Relaxed surfaces of PtBa (P63/mmc)

Miller indices refer to the conventional cell with roughly a = 5.1 Å, c = 5.4 Å. A slab's termination, or an adsorbate's site, needn't be the most stable one. Unless it was free, the lattice is the bulk crystal's, which may come from another functional.

A (10-10) slab with H added as an adsorbate (4 Ba, 1 H and 4 Pt atoms), relaxed in RPBE with the first 4 atoms held:
9
Lattice="5.1796 0 0 0 5.5534 0 0 0 23.2762" pbc="T T F"
Ba 0 4.165 6.766
Pt 2.59 0.02 8.125
Pt 2.59 2.757 8.125
Ba 0 1.388 9.715
Ba 2.606 4.165 11.129
Pt 0.118 0.064 12.759
Pt 0.118 2.712 12.759
H 4.678 4.165 13.516
Ba 2.726 1.388 14.203

A (10-10) slab with H added as an adsorbate (4 Ba, 1 H and 4 Pt atoms), relaxed in RPBE with the first 4 atoms held:
9
Lattice="5.1796 0 0 0 5.5534 0 0 0 23.2762" pbc="T T F"
Ba 0 4.165 6.766
Pt 2.59 0.02 8.125
Pt 2.59 2.757 8.125
Ba 0 1.388 9.715
Ba 2.59 4.164 11.021
Pt 5.179 2.876 12.677
Pt 5.179 5.454 12.676
H 5.176 1.389 13.603
Ba 2.587 1.385 14.065

A (10-10) slab with CO added as an adsorbate (4 Ba, 1 C, 1 O and 4 Pt atoms), relaxed in RPBE with the first 4 atoms held:
10
Lattice="5.1796 0 0 0 5.5534 0 0 0 23.2762" pbc="T T F"
Ba 0 4.165 6.766
Pt 2.59 0.02 8.125
Pt 2.59 2.757 8.125
Ba 0 1.388 9.715
Ba 2.618 4.165 11.146
Pt 0.08 0.089 12.909
Pt 0.08 2.686 12.908
C 4.443 4.164 13.939
Ba 2.684 1.388 14.542
O 3.629 4.164 14.909

A (10-10) slab (4 Ba and 4 Pt atoms), relaxed in RPBE with the first 4 atoms held:
8
Lattice="5.1796 0 0 0 5.5534 0 0 0 23.2762" pbc="T T F"
Ba 0 4.165 6.766
Pt 2.59 0.02 8.125
Pt 2.59 2.757 8.125
Ba 0 1.388 9.715
Ba 2.592 4.165 11.064
Pt 0.005 2.796 12.653
Pt 0.005 5.534 12.654
Ba 2.598 1.388 14.011
